Relaxed structures: amorphous Zn50Sn20Al16W14 oxide

A learned potential made each cell by melting and quenching, and DFT then relaxed it at 0 K.

A cell of the glass, with its volume free (Al6O59Sn8W5Zn19), relaxed in r2SCAN+rVV10:
97
Lattice="10.7322 0 0 0 10.7322 0 0 0 10.7322" pbc="T T T"
Sn 0.524 3.785 0.008
W 4.028 3.058 0.123
O 9.19 0.433 0.367
Zn 3.569 10.602 0.356
O 4.547 1.431 0.675
Zn 2.95 6.305 0.93
Zn 8.966 9.211 1.142
O 6.919 4.318 1.172
O 9.739 3.345 1.26
O 1.475 4.908 1.332
O 6.969 9.3 1.258
O 0.173 8.692 1.499
O 3.956 3.889 1.652
Al 6.071 7.736 1.725
O 0.614 0.955 1.89
W 8.56 5.29 1.948
O 4.706 6.524 2.038
Sn 9.36 1.516 2.077
O 7.341 1.695 2.158
O 7.522 6.733 2.247
O 3.04 9.912 2.193
W 1.225 9.966 2.156
Zn 5.458 4.825 2.434
O 10.128 6.023 2.457
O 2.249 7.031 2.696
Zn 6.871 10.486 2.727
Al 1.113 5.691 2.877
O 8.93 10.31 3.004
O 5.259 8.613 3.104
O 8.293 4.241 3.403
Al 3.84 7.382 3.5
O 5.596 3.701 3.912
O 0.769 9.901 3.902
Sn 7.202 2.505 3.994
Zn 4.4 10.171 3.986
O 9.328 1.92 4.125
O 1.12 4.68 4.304
O 6.236 0.596 4.387
O 3.326 8.654 4.763
O 3.819 6.13 4.874
Sn 9.612 10.672 4.893
O 3.285 0.708 4.971
Zn 10.402 4.016 5.306
O 9.369 8.717 5.44
O 6.534 5.875 5.531
Al 5.722 4.345 5.566
Zn 2.552 4.608 5.645
O 1.08 7.461 5.574
Zn 2.025 10.013 5.551
O 7.025 3.11 5.911
Al 6.495 0.086 6.099
O 0.451 0.417 6.052
O 9.713 5.722 6.113
O 8.198 0.471 6.287
Sn 3.148 7.381 6.339
O 6.014 9.145 6.256
O 4.271 3.732 6.356
W 10.23 7.401 6.399
Sn 3.597 1.869 6.534
O 1.758 2.865 6.538
O 10.059 2.779 6.744
Sn 6.596 7.301 6.781
O 5.225 0.823 7.122
Zn 8.207 2.34 7.16
O 2.386 5.823 7.318
O 2.728 9.126 7.312
W 0.571 1.63 7.564
O 8.328 7.66 7.633
O 4.795 7.298 7.695
Zn 4.627 9.744 7.765
O 2.305 1.02 7.968
O 0.106 7.864 8.032
O 10.255 0.161 8.341
Zn 9.011 9.374 8.462
O 6.806 5.614 8.676
O 7.226 10.15 8.857
Al 2.185 5.782 9.029
O 8.093 2.633 9.063
Zn 2.312 9.054 9.22
O 0.173 2.348 9.3
O 0.556 5.224 9.402
Zn 5.026 6.27 9.381
Zn 7.906 0.898 9.746
O 5.4 3.332 9.662
Zn 7.89 6.996 9.678
O 4.299 9.564 9.671
Sn 7.242 4.15 9.939
O 3.56 5.161 9.986
Zn 0.068 7.176 10.025
O 2.063 7.291 10.013
Zn 0.186 0.494 10.181
O 9.238 8.256 10.192
Zn 6.147 9.291 10.16
O 2.318 2.774 10.382
O 6.097 7.352 10.631
O 8.809 5.406 10.731
O 1.684 10.225 10.695

A cell of the glass, with its volume free (Al6O60Sn7W6Zn19), relaxed in r2SCAN+rVV10:
98
Lattice="10.6509 0 0 0 10.6509 0 0 0 10.6509" pbc="T T T"
O 9.114 4.972 0.108
Sn 4.913 6.853 0.118
O 10.144 10.467 0.086
Zn 7.033 4.636 0.184
O 2.783 7.238 0.4
O 10.167 7.663 0.39
O 2.518 10.083 0.642
O 4.863 0.894 1.016
O 6.876 2.848 1.049
O 3.157 3.538 1.14
O 5.302 5.169 1.092
Zn 8.935 9.426 1.145
Zn 0.723 0.639 1.242
W 9.46 6.303 1.311
Zn 5.707 9.712 1.408
O 9.565 2.148 1.489
O 4.888 8.017 1.829
Sn 2.942 8.563 1.89
O 7.938 7.107 2.056
Zn 3.309 1.624 2.178
O 7.281 10.322 2.263
Zn 6.209 1.58 2.423
Al 4.478 4.441 2.422
O 0.055 5.846 2.428
O 8.251 4.748 2.573
O 1.574 1.205 2.791
W 8.828 3.046 2.843
O 3.065 5.425 2.9
O 9.58 9.077 2.969
O 4.641 2.771 3.154
O 3.754 10.055 3.205
O 1.972 7.793 3.369
O 7.528 2.175 3.736
Al 8.052 9.561 3.675
O 5.688 5.05 3.81
Sn 7.252 6.287 3.835
O 10.075 3.177 4.072
Zn 0.273 8.456 4.136
O 6.97 8.27 4.345
W 2.328 6.062 4.417
Zn 1.011 1.229 4.591
Zn 5.251 3.436 4.857
W 4.041 10.558 4.932
O 5.725 0.466 5.031
O 8.539 10.537 5.071
O 2.072 4.391 5.18
O 8.532 5.893 5.238
O 0.704 6.774 5.184
O 3.745 6.63 5.269
O 0.878 9.867 5.349
O 3.005 1.297 5.395
Zn 7.376 1.241 5.813
O 10.509 1.484 6.124
Zn 9.505 3.164 6.097
O 3.772 9.303 6.113
Zn 7.407 8.688 6.173
Al 9.964 10.268 6.211
O 9.329 8.477 6.308
O 7.616 3.033 6.36
Sn 9.875 6.578 6.643
O 4.942 3.085 6.657
Al 1.585 4.385 6.891
O 10.507 4.616 6.947
Zn 1.776 9.554 7.093
O 6.082 5.508 7.193
Zn 4.259 6.039 7.154
O 2.338 5.863 7.344
Zn 3.576 2.015 7.445
Al 6.407 3.778 7.384
O 7.383 10.534 7.43
O 6.507 8.172 7.811
O 10.56 10.238 7.906
O 1.993 3.139 8.032
Zn 0.561 1.484 8.117
O 8.599 5.963 8.099
O 2.502 0.556 8.164
Al 6.983 6.53 8.317
O 0.276 7.316 8.371
O 2.677 8.6 8.55
O 5.168 0.458 8.815
O 9.732 2.537 8.831
Zn 9.489 4.391 8.871
W 6.767 9.798 8.949
O 6.71 3.475 9.081
O 4.05 6.143 9.134
Sn 2.061 6.763 9.147
Zn 10.177 8.94 9.284
O 4.05 2.796 9.459
Sn 3.491 10.12 9.524
O 8.101 8.964 9.829
O 1.443 4.933 9.974
O 6.736 6.46 10.032
O 7.32 0.642 10.057
W 2.413 3.394 10.146
O 5.261 8.988 10.066
Zn 9.136 1.459 10.238
Sn 5.821 2.032 10.171
O 1.374 2.017 10.467

A cell of the glass, with its volume free (Al6O59Sn8W5Zn19), relaxed in r2SCAN+rVV10:
97
Lattice="10.87 0 0 0 10.87 0 0 0 10.87" pbc="T T T"
O 10.626 1.318 0.009
O 8.281 3.134 0.031
O 0.847 6.971 0.314
Sn 7.402 8.215 0.312
O 3.309 8.17 0.364
O 6.176 9.737 0.671
O 4.894 3.266 0.949
O 4.295 0.444 1.009
O 2.373 4.815 1.132
O 6.297 6.662 1.095
W 3.623 2.129 1.377
O 1.667 2.362 1.47
O 1.08 9.697 1.52
O 10.04 4.428 1.714
W 2.326 8.429 1.831
Zn 0.488 0.714 1.974
O 7.162 1.729 2.231
Sn 8.597 3.136 2.164
O 7.946 7.881 2.281
Zn 5.159 10.059 2.348
Zn 0.96 4.141 2.371
O 7.101 4.526 2.466
O 9.806 1.585 2.811
W 6.875 6.254 2.792
O 1.974 6.948 2.792
O 3.495 9.246 2.923
O 3.745 1.83 3.13
O 9.309 9.918 3.34
Sn 7.998 0.486 3.462
O 5.418 6.564 3.732
Al 8.977 8.202 3.696
O 10.705 7.892 3.803
O 6.329 10.305 3.792
O 1.207 0.394 3.873
O 8.737 3.472 4.245
O 0.855 4.83 4.173
O 8.268 6.472 4.159
Al 0.953 6.63 4.323
Zn 0.303 9.655 4.326
Zn 2.809 1.092 4.744
Zn 10.511 1.298 4.652
Zn 4.251 6.695 5.264
O 8.428 1.082 5.372
O 2.437 2.854 5.386
O 2.324 7.201 5.394
O 8.353 8.578 5.44
Zn 6.363 9.383 5.392
Al 0.952 3.79 5.59
O 6.608 3.323 5.909
W 8.357 3.086 5.98
O 10.81 6.566 5.981
O 10.593 2.61 6.067
O 4.945 8.362 6.113
O 10.662 10.41 6.132
O 4.36 5.111 6.28
Sn 8.794 6.639 6.281
O 3.059 0.153 6.494
Zn 3.19 9.145 6.463
Al 3.35 3.76 6.592
O 8.969 4.664 6.689
O 1.769 4.587 6.97
Sn 8.965 9.825 7.017
O 6.989 6.473 7.119
Zn 5.93 4.663 7.24
Sn 1.564 6.544 7.237
O 6.954 10.123 7.199
Zn 0.02 1.09 7.369
O 4.197 2.654 7.644
Zn 5.969 8.147 7.716
O 8.266 2.326 7.774
Zn 6.84 1.031 7.947
O 2.768 7.948 7.893
O 9.306 8.011 7.862
Sn 3.238 1.111 8.325
O 9.456 0.197 8.555
O 1.309 1.545 8.632
O 0.423 6.167 8.842
O 6.334 4.414 9.053
Zn 7.148 6.054 9.211
O 4.009 10.348 9.246
O 3.011 5.638 9.41
O 0.739 9.162 9.397
O 6.472 7.877 9.47
Zn 2.643 8.875 9.549
Zn 8.948 1.85 9.623
O 6.141 1.217 9.704
Sn 10.273 7.679 9.694
O 0.602 3.917 10.128
Zn 10.487 10.444 10.208
O 2.989 1.971 10.327
O 8.791 6.384 10.298
Al 1.199 2.227 10.362
Zn 6.274 3.114 10.383
W 1.668 5.447 10.483
Al 5.261 10.781 10.457
Zn 9.532 4.665 10.72
O 9.165 9.041 10.73

A cell of the glass, with its volume free (Al6O59Sn8W5Zn19), relaxed in r2SCAN+rVV10:
97
Lattice="10.6079 0 0 0 10.6079 0 0 0 10.6079" pbc="T T T"
O 7.602 1.278 0.245
Zn 3.645 0.803 0.269
O 4.194 4.309 0.26
O 9.751 5.187 0.722
O 5.88 8.809 0.982
Zn 5.554 3.089 1.308
Sn 7.847 5.968 1.301
O 5.092 1.223 1.42
O 3.977 6.619 1.367
O 0.85 7.691 1.417
O 7.229 4.098 1.541
Zn 6.604 0.058 1.653
O 1.575 4.36 1.671
Al 9.688 8.671 1.742
O 2.285 1.534 1.88
Zn 3.427 4.75 2.07
O 3.503 9.208 2.105
O 8.273 9.758 2.089
Sn 0.313 5.873 2.259
W 4.826 7.918 2.298
O 9.175 7.054 2.394
O 9.859 2.159 2.499
O 6.443 6.794 2.608
O 0.104 9.707 2.784
Sn 1.13 2.789 2.937
Zn 3.429 0.43 2.968
O 4.83 3.784 3.036
Zn 8.141 3.311 3.087
Zn 1.722 8.602 3.071
Sn 9.253 0.429 3.258
O 7.442 1.467 3.482
O 10.398 4.429 3.65
O 1.558 6.686 3.676
O 5.899 9.893 3.725
O 4.447 7.58 4.019
O 4.44 1.492 4.228
O 2.682 4.204 4.168
O 7.761 4.784 4.532
O 2.55 9.739 4.487
Zn 6.519 6.352 4.561
O 1.439 1.96 4.741
W 4.385 3.407 4.81
W 6.118 0.662 4.877
Al 2.052 5.639 4.986
O 9.915 0.318 5.136
O 9.765 6.975 5.137
O 5.062 4.991 5.386
O 6.016 2.591 5.517
Sn 9.554 4.861 5.467
Zn 3.512 8.402 5.554
Sn 1.287 0.148 5.655
O 7.639 0.48 5.896
O 0.888 4.891 6.14
O 8.931 3.042 6.217
O 2.982 6.485 6.18
O 6.201 7.375 6.188
O 5.232 0.027 6.367
O 3.417 2.947 6.387
Zn 7.097 3.894 6.377
O 0.66 8.869 6.391
Al 9.186 1.292 6.499
Zn 1.411 3.038 6.637
W 9.962 7.662 6.801
Zn 6.416 9.109 7.02
O 2.716 0.185 7.138
O 0.352 1.382 7.136
O 9.061 5.843 7.202
Sn 4.837 6.306 7.289
O 8.622 8.675 7.336
O 4.049 8.357 7.417
Zn 4.25 1.51 7.572
O 6.31 4.951 7.718
Zn 1.768 5.671 7.981
O 8.679 0.964 8.235
O 0.269 7.051 8.342
Al 3.116 9.516 8.305
O 3.638 5.117 8.432
O 5.953 2.037 8.553
Zn 1.356 0.922 8.687
O 1.124 3.832 8.737
Zn 7.791 5.578 8.672
O 6.662 9.443 8.91
O 1.528 9.589 9.121
W 7.596 1.967 9.244
O 3.014 1.701 9.287
O 8.398 3.606 9.304
O 5.105 7.039 9.421
Zn 8.251 8.669 9.472
Zn 2.929 3.558 9.552
O 4.06 9.809 9.749
Zn 10.294 4.202 9.842
O 2.258 6.58 9.901
Al 5.411 8.716 9.865
Al 3.913 5.951 10.11
O 7.755 6.796 10.122
Sn 0.909 7.986 10.051
O 9.755 8.828 10.549

A cell of the glass, with its volume free (Al6O60Sn7W6Zn19), relaxed in r2SCAN+rVV10:
98
Lattice="10.6472 0 0 0 10.6472 0 0 0 10.6472" pbc="T T T"
Sn 9.788 5.048 0.203
O 2.482 10.163 0.155
O 0.656 3.789 0.431
O 2.5 7.193 0.369
O 8.455 3.542 0.464
O 7.937 6.06 0.503
O 7.476 0.111 0.642
O 5.094 5.763 0.623
Zn 2.861 1.373 0.782
Zn 6.69 4.642 1.069
O 4.791 8.446 1.128
Al 8.534 7.527 1.233
O 4.792 0.826 1.268
O 2.775 4.913 1.546
Zn 0.938 7.67 1.461
Zn 6.125 9.747 1.645
W 3.729 6.361 1.714
O 10.011 6.598 1.823
Zn 3.259 9.502 1.799
Zn 0.106 0.414 2.054
O 1.626 1.651 2.207
Zn 8.411 2.78 2.203
O 6.498 3.184 2.31
Zn 1.216 3.658 2.288
O 7.583 8.413 2.416
Al 5.383 1.887 2.554
O 0.662 9.286 2.557
O 9.107 1.073 2.716
O 2.788 7.678 2.782
O 9.873 3.86 3.119
O 3.886 2.52 3.291
O 4.468 5.669 3.365
O 6.199 0.522 3.48
O 3.091 10.335 3.613
Zn 9.835 5.791 3.69
Al 2.507 1.445 3.818
Al 7.935 0.67 3.941
O 2.047 4.317 3.971
O 5.629 8.294 4.122
Al 3.901 4.11 4.198
Sn 1.639 8.763 4.263
O 8.181 6.624 4.363
O 0.505 7.054 4.439
W 7.443 8.228 4.383
O 8.449 9.749 4.525
O 0.882 1.637 4.615
Zn 4.796 10.174 4.614
O 8.055 2.214 4.824
Sn 9.958 2.847 4.918
O 5.57 3.456 4.901
Zn 4.59 6.811 5.077
Sn 1.672 5.734 5.437
O 2.847 7.572 5.472
O 3.018 1.534 5.626
O 10.385 4.666 5.611
O 3.554 4.942 5.811
O 1.445 9.95 5.927
W 6.405 2.612 6.229
O 5.989 6.066 6.23
O 6.626 0.79 6.348
O 7.164 8.378 6.268
O 4.621 9.657 6.409
W 1.459 1.302 6.623
O 10.31 1.743 6.669
Zn 2.873 9.034 6.986
O 7.717 3.531 7.067
O 1.117 6.15 7.311
Zn 3.517 3.934 7.425
Zn 10.048 5.226 7.421
O 5.132 2.807 7.469
O 1.815 2.941 7.504
Sn 6.262 9.794 7.515
O 8.726 6.744 7.612
W 6.893 6.619 7.658
O 1.791 0.429 8.21
O 8.187 9.678 8.411
O 3.422 8.023 8.498
O 6.113 7.93 8.603
O 6.703 5.255 8.78
O 0.8 8.649 8.844
O 9.535 4.257 8.929
Zn 9.678 7.894 8.903
O 2.975 5.025 9.012
Sn 1.946 6.827 9.047
O 8.261 1.477 9.121
Sn 7.755 3.415 9.167
O 5.392 10.426 9.177
Zn 1.674 3.436 9.493
Al 1.248 10.142 9.589
O 0.114 6.463 9.869
Zn 4.438 8.826 9.899
Zn 5.088 1.453 9.961
O 3.357 2.548 10.044
W 8.629 10.555 9.97
O 6.008 3.15 10.089
Zn 4.397 4.271 10.088
O 10.426 0.236 10.41
O 8.957 8.671 10.616

A cell of the glass, with its volume free (Al6O59Sn8W5Zn19), relaxed in r2SCAN+rVV10:
97
Lattice="10.9209 0 0 0 10.9209 0 0 0 10.9209" pbc="T T T"
O 7.863 8.14 0
Al 0.063 2.246 0.29
Sn 8.364 4.075 0.536
O 3.418 5.34 0.695
O 10.346 3.816 0.769
O 10.07 0.939 1.064
O 1.524 2.366 1.245
O 7.287 2.55 1.361
Zn 7.299 6.967 1.444
O 4.33 1.44 1.541
Zn 8.128 0.663 1.554
O 0.055 9.192 1.626
Sn 4.905 10.336 1.589
O 8.149 5.293 2.036
O 5.054 3.956 2.115
O 2.95 10.217 2.149
Al 5.767 2.312 2.283
O 5.478 6.639 2.262
Al 10.57 10.731 2.301
Zn 0.519 4.006 2.394
O 6.435 0.411 2.459
Sn 2.54 1.267 2.487
W 4.162 5.471 2.543
O 2.966 6.938 2.937
Zn 9.71 8.298 2.887
O 10.583 6.589 2.998
O 9.047 10.317 3.121
O 2.28 4.445 3.17
O 0.831 0.461 3.399
O 7.954 7.515 3.351
Zn 3.188 8.773 3.439
O 5.103 9.337 3.451
Sn 8.958 5.625 3.819
Zn 1.324 6.369 3.786
O 5.53 2.2 4.023
O 10.283 3.971 3.957
Zn 6.363 8.061 4.26
Zn 5.677 0.215 4.372
O 2.659 1.888 4.377
O 4.46 4.976 4.401
O 7.588 4.213 4.501
Al 9.025 10.412 4.901
Zn 8.913 2.821 5.028
O 9.733 1.097 5.138
Sn 2.717 3.925 5.146
O 2.495 8.495 5.203
Sn 0.821 1.237 5.316
Sn 5.865 3.657 5.367
O 10.192 9.217 5.371
O 1.689 5.708 5.626
O 9.408 6.151 5.684
O 7.547 10.051 5.822
Zn 10.876 4.79 5.991
O 7.145 2.154 6.14
O 6.155 7.642 6.099
O 5.237 0.258 6.209
O 1.192 3.021 6.158
O 4.135 3.242 6.403
O 9.529 3.581 6.736
W 2.585 7.569 6.717
Zn 8.23 5.09 6.792
O 3.876 6.307 6.771
O 6.343 4.878 6.909
O 0.919 10.898 6.859
Al 7.196 8.66 7.135
W 6.744 0.708 7.192
Sn 10.613 9.216 7.293
Al 5.579 6.393 7.39
O 0.892 7.593 7.453
O 3.361 8.693 7.843
O 8.476 0.571 7.861
Zn 3.842 2.174 7.948
O 8.849 8.455 7.936
O 6.3 9.842 8.198
Zn 9.664 2.941 8.427
O 6.864 7.253 8.382
O 5.82 1.579 8.495
O 9.116 5.488 8.514
Zn 1.332 0.588 8.721
O 3.183 0.674 8.844
Zn 4.333 10.088 8.822
O 3.003 3.7 9.122
O 4.783 5.938 9.07
O 10.89 10.001 9.205
W 8.507 6.902 9.398
O 0.009 1.827 9.497
Zn 9.36 0.383 9.616
O 8.412 2.927 9.843
O 10.166 7.252 10.036
W 4.161 4.623 10.078
Zn 6.857 9.505 10.087
Zn 6.762 1.955 10.164
O 5.486 3.513 10.398
O 7.58 5.692 10.53
O 7.697 0.246 10.61
O 4.994 9.633 10.711
Zn 10.806 8.831 10.758
